Relaxed structures: amorphous Ti22Te78 oxide

A learned potential made each cell by melting and quenching, and DFT then relaxed it at 0 K.

A cell of the glass, with its volume free (O66Te26Ti7), relaxed in r2SCAN+rVV10:
99
Lattice="11.4558 0 0 0 11.4558 0 0 0 11.4558" pbc="T T T"
Te 8.661 10.884 0.009
Te 4.888 4.734 0.239
Ti 9.156 7.726 0.3
O 10.28 0.9 0.4
O 4.561 2.484 0.43
O 7.702 9.181 0.435
O 10.065 9.612 0.369
O 2.661 7.644 0.667
O 3.061 11.122 0.835
Te 6.059 1.565 1.041
O 8.636 3.1 1.347
O 7.673 6.931 1.265
Ti 8.07 4.797 1.412
O 10.408 7.318 1.47
O 8.324 0.257 1.679
Te 6.419 8.237 1.81
O 11.311 2.907 1.95
Te 1.574 3.717 1.868
Ti 9.72 1.781 2.181
O 6.235 4.845 2.316
O 0.869 5.457 2.331
O 5.182 0.292 2.373
O 4.009 6.331 2.587
O 9.271 5.308 2.693
Te 2.668 7.704 2.69
O 3.856 9.186 2.74
Ti 3.134 11.053 2.726
O 7.642 9.183 3.011
O 1.456 10.269 3.05
O 10.727 0.447 3.129
O 2.627 1.43 3.115
Ti 10.811 6.278 3.121
O 4.116 3.795 3.372
Te 10.989 10.041 3.357
O 6.253 7.246 3.576
O 8.99 2.378 3.789
Te 5.279 5.41 3.838
O 0.011 7.801 3.862
O 6.3 1.957 3.957
Te 5.896 0.12 4.278
O 1.762 3.689 4.528
O 4.048 11.24 4.491
Te 3.266 2.518 4.561
O 7.33 4.448 4.801
O 8.784 7.129 4.796
O 2.863 7.478 4.83
O 11.077 5.284 4.879
Te 7.588 8.6 4.867
O 8.982 9.926 4.99
Te 7.844 2.684 5.241
O 11.436 10.18 5.238
Te 11.241 3.412 5.266
O 1.718 1.311 5.855
O 9.954 1.056 6.014
Ti 8.639 5.667 6.008
Te 1.382 7.285 5.96
O 9.358 3.84 6.145
O 5.717 0.818 6.196
Te 2.089 10.586 6.411
Te 10.127 10.823 6.621
O 7.084 6.044 6.846
O 2.124 5.827 6.898
O 0.46 3.387 7.054
O 1.958 8.712 7.155
O 6.969 9.984 7.261
O 3.243 3.081 7.402
O 9.641 6.35 7.367
O 0.521 11.048 7.443
O 4.628 5.37 7.45
Te 1.778 1.953 7.651
O 3.042 0.087 7.764
Te 6.226 0.069 7.857
O 7.886 1.057 7.879
O 6.777 3.585 8.117
Te 3.005 5.073 8.486
Te 6.254 5.336 8.499
Te 10.608 7.409 8.679
Te 8.49 2.515 9.045
O 10.136 1.168 9.148
O 11.191 5.667 9.296
O 3.213 6.854 9.252
O 4.623 4.46 9.771
O 9.147 7.728 9.795
O 0.38 10.941 10.187
O 2.519 9.478 10.259
O 0.275 7.981 10.38
Te 11.443 1.436 10.476
O 7.602 1.816 10.473
O 10.502 3.352 10.469
O 4.935 9.329 10.581
Te 3.97 10.956 10.616
Ti 3.763 7.807 10.679
Te 11.006 5.04 11.129
O 5.798 0.084 11.329
O 9.134 5.555 11.32
O 5.109 6.711 11.308
Te 0.863 9.485 11.312
O 6.692 4.456 11.353
O 1.574 3.961 11.454

A cell of the glass, with its volume free (O68Te26Ti8), relaxed in r2SCAN+rVV10:
102
Lattice="11.4074 0 0 0 11.4074 0 0 0 11.4074" pbc="T T T"
Ti 6.652 9.348 0.019
O 8.028 4.118 0.105
Te 0.047 8.879 0.341
Te 10.231 2.591 0.404
O 6.092 10.985 0.414
O 11.059 4.252 0.465
Te 8.542 5.89 0.635
O 1.575 7.308 0.721
O 0.291 1.493 0.87
O 4.062 6.039 1.144
O 5.234 8.565 1.08
O 8.116 9.029 1.104
O 2.966 3.181 1.355
Te 4.814 3.05 1.558
O 2.398 0.602 1.782
Te 2.181 6.221 2.144
O 8.797 11.381 2.092
O 9.683 2.691 2.242
O 7.679 5.697 2.347
Te 5.149 7.129 2.303
Te 2.987 10.271 2.347
O 10.138 8.418 2.531
Te 1.402 2.038 2.574
O 4.891 1.53 2.687
O 1.275 9.593 2.668
Te 7.983 1.67 2.836
Te 8.623 9.645 2.888
O 3.338 7.588 2.982
O 0.679 6.783 3.296
O 4.727 4.4 3.567
O 0.385 0.808 3.683
O 5.642 9.03 3.674
Te 9.023 4.925 3.822
O 7.778 3.483 3.969
O 3.519 10.803 4.026
Te 11.4 8.456 4.075
O 6.741 0.744 4.186
O 2.799 1.97 4.184
O 10.133 10.192 4.173
O 9.07 1.254 4.434
Ti 4.644 0.955 4.508
O 1.345 3.998 4.771
O 10.042 7.266 4.856
Ti 10.83 0.344 5.145
O 7.898 5.925 5.086
Te 5.611 4.4 5.206
O 4.866 6.327 5.291
O 5.079 2.492 5.428
O 10.043 4.144 5.385
Te 5.749 9.164 5.513
O 5.423 11.006 5.839
Te 0.273 5.127 5.877
Te 7.755 0.877 5.97
Te 2.321 2.564 5.953
O 3.961 8.689 6.072
O 8.068 10.491 6.127
O 0.68 1.613 6.185
O 3.356 0.819 6.268
O 2.175 6.502 6.28
Te 8.536 7.304 6.309
O 0.015 10.425 6.278
O 9.702 1.164 6.693
Te 3.878 6.827 6.884
O 4.412 4.525 7.054
O 0.467 3.886 7.299
O 9.784 6.321 7.311
Te 1.144 9.252 7.326
O 7.049 6.771 7.513
Ti 10.771 2.351 7.631
Te 3.979 11.336 7.952
O 11.125 8.553 8.322
O 1.703 10.77 8.346
O 6.721 3.83 8.431
O 5.52 0.863 8.643
O 9.524 3.223 8.609
O 2.706 8.252 8.628
O 2.961 1.452 8.737
O 11.254 1.092 8.905
Te 4.751 4.108 8.898
O 2.868 4.967 9.117
Ti 10.189 6.74 9.142
O 8.686 8.222 9.122
Te 9.214 10.064 9.083
O 0.193 5.542 9.297
Ti 6.853 6.966 9.366
O 5.379 5.78 9.497
Ti 8.059 3.638 9.574
O 8.681 5.739 9.671
Te 1.477 0.898 9.843
O 5.948 8.479 9.771
O 1.161 2.913 9.933
O 3.898 10.499 10.049
O 7.634 10.541 9.999
O 7.63 1.929 10.229
Te 3.336 8.724 10.327
Ti 6.214 0.841 10.416
Te 1.485 4.723 10.413
O 10.355 10.18 10.601
O 10.67 7.468 10.815
O 1.573 9.507 10.754
O 5.075 2.007 11.305
O 7.068 6.835 11.363

A cell of the glass, with its volume free (O66Te26Ti7), relaxed in r2SCAN+rVV10:
99
Lattice="11.3535 0 0 0 11.3535 0 0 0 11.3535" pbc="T T T"
O 2.444 7.733 0.264
O 2.294 10.51 0.389
O 8.726 3.219 0.516
Ti 9.946 6.391 0.527
O 6.014 1.803 0.707
O 5.052 8.502 0.652
O 10.881 1.424 0.811
Te 0.967 8.713 0.879
O 8.947 10.741 0.984
O 0.313 6.854 1.296
O 9.13 7.802 1.617
O 9.795 5.161 1.771
O 4.126 0.465 2.219
O 4.388 3.446 2.198
O 1.802 2.693 2.308
O 2.436 5.439 2.285
Te 5.267 7.179 2.377
Te 5.639 1.741 2.521
Te 9.139 3.373 2.46
O 6.334 11.113 2.55
O 8.268 1.416 2.725
O 7.334 3.865 2.651
O 1.317 8.428 2.805
Te 2.157 0.69 2.944
O 6.343 8.606 2.962
Ti 0.969 6.372 3.068
O 3.909 8.269 3.098
Te 8.36 10.94 3.051
Ti 4.848 10.065 3.244
Te 2.888 3.876 3.326
O 7.757 6.257 3.339
Te 8.919 7.781 3.491
O 10.41 10.814 3.592
O 0.459 4.703 3.801
O 2.954 10.355 3.794
O 10.515 6.915 3.897
O 3.185 1.73 4.226
O 5.311 6.107 4.185
Ti 2.209 8.694 4.459
O 9.175 4.238 4.642
Te 6.912 5.047 4.614
O 1.902 6.837 4.649
O 1.074 0.704 4.713
O 5.25 10.386 4.939
O 7.99 0.186 5.041
O 0.813 9.427 5.416
Te 10.89 10.818 5.423
Te 10.784 4.886 5.465
O 3.565 8.369 5.826
O 0.104 3.17 5.903
O 9.461 9.456 5.892
Ti 2.291 1.417 6.041
O 7.549 6.258 6.024
Te 3.702 6.53 6.317
O 3.024 3.069 6.477
O 5.335 4.442 6.474
O 3.477 0.242 6.638
O 6.858 9.176 6.634
Te 8.045 10.654 6.746
Te 4.935 10.232 6.843
O 6.191 0.264 7.128
Te 4.687 2.994 7.408
O 9.663 4.486 7.429
O 1.066 1.369 7.475
O 5.215 7.06 7.466
O 9.654 1.891 7.649
Te 8.305 3.242 7.642
Ti 0.013 2.793 7.798
O 2.576 6.794 7.811
Te 7.083 6.851 7.838
O 0.895 4.559 7.98
O 11.201 7.213 8.138
O 7.01 5.084 8.625
O 3.871 4.002 8.844
Te 1.115 6.105 8.993
Te 10.797 9.099 9.059
O 1.481 9.46 9.278
O 5.915 2.083 9.441
O 8.632 9.277 9.426
O 8.534 3.237 9.532
O 3.984 10.944 9.61
O 6.203 8.071 9.661
O 0.082 2.591 9.755
Te 2.124 11.189 10.006
O 10.901 10.752 10.321
Te 4.119 7.88 10.448
Ti 5.287 0.871 10.476
O 6.567 10.787 10.455
O 10.933 5.161 10.578
O 10.813 8 10.607
Te 7.477 4.275 10.742
O 4.401 6.073 10.721
O 3.57 1.882 10.78
Te 3.934 3.766 10.779
O 2.095 4.207 10.843
Te 7.344 9.121 10.823
O 8.336 5.942 10.911
Te 9.628 0.631 11.061
Te 0.297 3.538 11.347

A cell of the glass, with its volume free (O66Te26Ti7), relaxed in r2SCAN+rVV10:
99
Lattice="11.394 0 0 0 11.394 0 0 0 11.394" pbc="T T T"
Te 4.068 9.217 0.073
O 0.013 5.258 0.304
O 8.631 5.946 0.284
Te 9.54 1.131 0.407
O 0.042 1.817 0.42
Te 4.181 5.76 0.428
Ti 1.888 1.138 0.585
O 7.431 10.955 0.647
O 3.449 2.329 0.827
O 6.016 6.181 1.021
O 9.385 3.152 1.096
O 5.519 9.073 1.322
Te 7.43 9.214 1.273
Te 5.018 1.455 1.433
O 3.455 11.288 1.393
Te 7.539 5.307 1.744
O 3.051 8.121 1.735
Te 10.925 3.668 2.043
O 5.727 3.22 2.197
O 1.442 1.02 2.536
O 7.762 6.885 2.783
O 9.858 5.017 2.91
Ti 2.945 0.069 3.244
O 7.109 9.745 3.169
O 9.831 9.982 3.164
O 4.317 1.43 3.337
O 0.996 6.216 3.302
O 10.436 2.278 3.438
O 1.565 9.878 3.369
O 3.767 4.45 3.452
O 4.863 7.317 3.543
Te 3.072 8.351 3.586
Te 10.676 6.799 3.697
O 4.014 9.971 3.813
O 1.25 3.483 3.991
O 6.465 5.06 3.977
Te 5.348 3.279 4.09
Ti 11.281 9.9 4.198
O 7.351 2.474 4.297
Te 8.147 10.842 4.303
Ti 0.537 1.718 4.423
Te 6.409 6.919 4.502
Te 2.403 4.731 4.744
O 2.31 0.91 4.937
O 11.384 8.25 4.987
O 11.115 0.026 5.2
Te 8.772 3.298 5.211
O 10.319 5.836 5.357
O 6.525 10.924 5.359
O 8.718 9.4 5.488
O 3.195 3.413 5.911
O 4.799 1.363 6.101
O 0.403 2.216 6.142
O 5.215 6.32 6.08
O 9.092 1.85 6.344
Te 2.999 1.541 6.609
O 7.686 4.23 6.589
O 3.469 10.857 6.84
Ti 5.444 11.023 6.821
O 1.245 5.976 6.884
O 7.258 7.734 7.024
Ti 10.712 0.954 7.137
O 4.808 8.956 7.14
Te 10.856 6.429 7.155
Te 2.81 9.031 7.344
Te 8.539 9.323 7.429
O 9.527 10.992 7.522
Te 5.548 7.153 7.761
O 10.149 4.869 7.897
O 3.349 7.175 7.921
O 6.992 10.259 7.86
O 0.746 11.336 8.107
O 5.404 0.636 8.404
O 1.646 3.894 8.406
O 4.15 4.882 8.386
Te 8.134 3.963 8.454
O 10.786 2.08 8.619
O 6.325 3.188 8.594
Ti 2.383 5.625 8.566
O 7.516 5.614 9.063
O 2.533 9.446 9.125
Te 4.616 3.277 9.348
O 0.72 6.621 9.28
Te 0.476 3.165 9.713
Te 0.403 10.312 9.679
Te 6.563 0.172 9.863
O 1.908 2.037 10.22
Te 8.973 7.018 10.16
O 5.312 10.117 10.254
O 7.762 8.396 10.371
O 8.504 1.814 10.452
O 2.607 5.537 10.486
O 10.264 11.146 10.461
O 5.566 1.594 10.758
O 5.145 4.393 10.833
O 4.446 7.388 10.787
O 1.533 10.924 11.085
Te 0.788 6.843 11.196
O 10.484 7.852 11.206

A cell of the glass, with its volume free (O68Te26Ti8), relaxed in r2SCAN+rVV10:
102
Lattice="11.4812 0 0 0 11.4812 0 0 0 11.4812" pbc="T T T"
Te 10.198 1.055 0.08
O 4.083 10.302 0.238
O 2.968 1.072 0.254
O 5.763 1.986 0.813
Te 6.47 0.194 0.93
O 8.2 0.864 1.107
O 10.457 8.246 1.121
Te 2.378 10.956 1.101
Te 4.156 2.96 1.223
Te 4.718 6.068 1.231
O 2.969 5.443 1.332
O 3.838 8.013 1.254
Te 0.683 7.462 1.381
O 10.407 2.168 1.702
O 7.995 8.811 1.814
O 5.23 4.295 2.079
O 1.143 0.735 2.163
Te 9.617 9.525 2.633
O 1.135 3.608 2.749
O 0.831 9.274 2.699
O 5.936 0.156 2.8
O 0.125 6.322 2.796
O 3.382 10.868 2.787
Te 4.77 8.735 2.852
O 3.908 2.105 2.95
O 5.272 6.862 3.015
Te 0.143 1.99 3.211
Te 8.939 4.43 3.248
Te 1.89 5.094 3.8
Ti 4.458 0.693 3.858
O 7.3 3.832 3.889
O 9.921 8.176 3.854
O 3.246 8.369 3.925
O 8.293 10.305 3.992
O 10.05 3.181 4.083
Te 1.581 9.597 4.378
O 9.185 5.757 4.563
O 11.132 10.644 4.588
Ti 10.886 6.88 4.821
O 2.901 3.867 4.852
O 5.679 9.188 4.908
O 0.507 5.28 5.082
O 0.949 7.999 5.124
O 5.801 1.321 5.161
O 3.298 0.42 5.383
Te 7.309 9.924 5.548
Te 7.147 2.509 5.633
O 3.803 6.102 5.72
O 8.013 8.195 5.917
O 0.799 2.15 5.984
Te 7.13 6.477 5.964
O 5.878 3.853 6.14
Te 10.681 0.077 6.171
Ti 4.042 4.214 6.275
O 10.397 7.112 6.541
Te 4.025 7.75 6.546
Ti 2.397 1.085 6.84
O 0.867 11.131 6.942
O 3.393 2.706 7.037
O 9.664 10.207 7.025
O 5.75 7.263 7.202
O 8.119 5.793 7.321
Te 0.312 3.354 7.435
O 7.339 1.75 7.482
O 9.963 2.83 7.617
O 2.788 7.352 7.937
O 4.111 4.841 8.157
Te 10.02 6.646 8.329
O 7.204 10.135 8.286
O 3.119 0.519 8.415
O 1.029 1.926 8.414
Te 5.53 11.089 8.455
Ti 8.628 2.189 8.746
O 0.286 7.433 8.821
O 8.974 8.103 8.846
Ti 9.006 10.093 8.918
Te 1.065 9.541 8.964
Te 4.683 3.272 9.098
O 4.646 9.502 9.1
O 9.122 0.501 9.22
O 7.54 3.641 9.324
O 0.104 4.365 9.418
Te 2.297 6.58 9.636
O 10.838 9.924 9.558
O 3.044 2.929 9.941
O 5.908 0.561 9.975
Ti 2 1.3 9.994
O 1.597 10.943 10.188
O 4.025 6.948 10.357
O 2.015 8.401 10.355
O 6.995 6.216 10.457
O 9.469 2.575 10.692
O 5.253 4.14 10.716
Ti 4.468 8.779 10.828
O 8.441 9.883 10.762
O 9.369 5.256 10.93
O 0.441 1.748 10.951
Te 7.404 4.517 10.994
Te 11.022 4.352 11.19
O 0.367 6.144 11.414
Te 8.057 8.15 11.396
O 6.202 8.592 11.386

A cell of the glass, with its volume free (O66Te26Ti7), relaxed in r2SCAN+rVV10:
99
Lattice="11.3948 0 0 0 11.3948 0 0 0 11.3948" pbc="T T T"
O 4.416 3.892 0.066
Te 9.613 6.807 0.219
O 1.36 9.236 0.304
Te 7.015 8.75 0.409
O 3.953 11.236 0.4
O 8.699 2.478 0.863
O 0.703 6.524 0.986
O 9.816 8.556 1.171
Te 7.212 1.216 1.409
Te 10.371 1.174 1.424
O 2.101 4.237 1.486
Te 1.923 7.855 1.51
O 10.515 4.246 1.605
O 4.69 6.048 1.578
O 6.545 10.531 1.693
O 6.835 4.095 1.76
O 8.623 6.195 1.826
O 11.153 10.729 1.798
O 8.772 0.177 1.898
O 2.259 1.318 1.961
Te 3.138 10.996 2.119
Ti 8.731 4.197 2.201
Te 0.675 4.802 2.626
Te 5.316 4.633 2.741
O 4.566 8.993 2.8
O 0.553 8.496 2.893
Te 10.242 9.254 3.111
O 4.488 0.313 3.206
O 7.302 8.345 3.222
O 8.844 2.535 3.312
O 0.535 2.945 3.315
Te 6.046 9.838 3.491
O 6.119 5.877 3.832
Te 2.172 2.123 3.899
O 8.625 4.9 3.912
Ti 7.993 6.741 3.921
O 2.481 4.618 4.023
O 9.845 7.566 4.148
O 1.381 0.455 4.343
O 6.493 2.775 4.774
Te 8.376 2.845 5.108
O 11.155 9.75 5.057
O 8.494 0.957 5.395
O 1.362 7.337 5.391
O 7.694 6.829 5.695
Ti 11.177 7.741 5.734
Te 11.225 0.136 5.782
Te 5.019 1.658 5.846
O 1.538 2.792 5.814
O 7.986 9.531 5.762
Te 1.978 4.692 5.923
O 5.458 8.652 5.871
O 6.059 0.164 6.181
O 10.526 5.984 6.32
O 3.752 4.148 6.415
Te 3.628 8.578 6.358
Ti 7.908 11.073 6.632
O 3.695 6.636 6.69
Te 5.275 5.482 6.934
Ti 7.087 8.252 6.946
O 3.597 0.837 7.046
O 1.183 11.196 7.03
O 9.875 10.891 7.157
O 5.79 2.593 7.342
Te 9.036 5.651 7.396
O 9.575 2.698 7.488
O 11.34 8.384 7.514
O 6.036 6.987 7.871
O 8.717 7.449 7.902
O 1.274 4.373 7.994
Te 2.103 1.361 8.055
O 3.68 9.075 8.124
O 7.162 9.782 8.078
O 7.841 0.737 8.528
Te 10.085 9.28 8.585
O 5.094 4.737 8.744
O 10.064 5.25 8.999
Te 8.922 2.28 9.143
O 3.393 2.669 9.11
Te 5.414 2.88 9.224
O 7.468 3.508 9.174
O 5.075 11.314 9.317
Te 0.636 5.413 9.363
O 2.395 0.15 9.5
O 11.38 10.308 9.529
Ti 6.862 10.85 9.658
Te 3.702 10.208 10.039
O 10.514 8.213 10.326
O 2.688 5.12 10.361
O 0.555 3.867 10.482
O 5.775 9.234 10.457
O 7.942 7.268 10.798
O 8.127 9.957 10.833
O 6.936 0.909 10.982
Te 4.375 5.956 11.047
O 10.47 0.445 11.1
Te 2.455 3.328 11.153
O 3.208 7.449 11.323
Ti 11.049 9.882 11.32
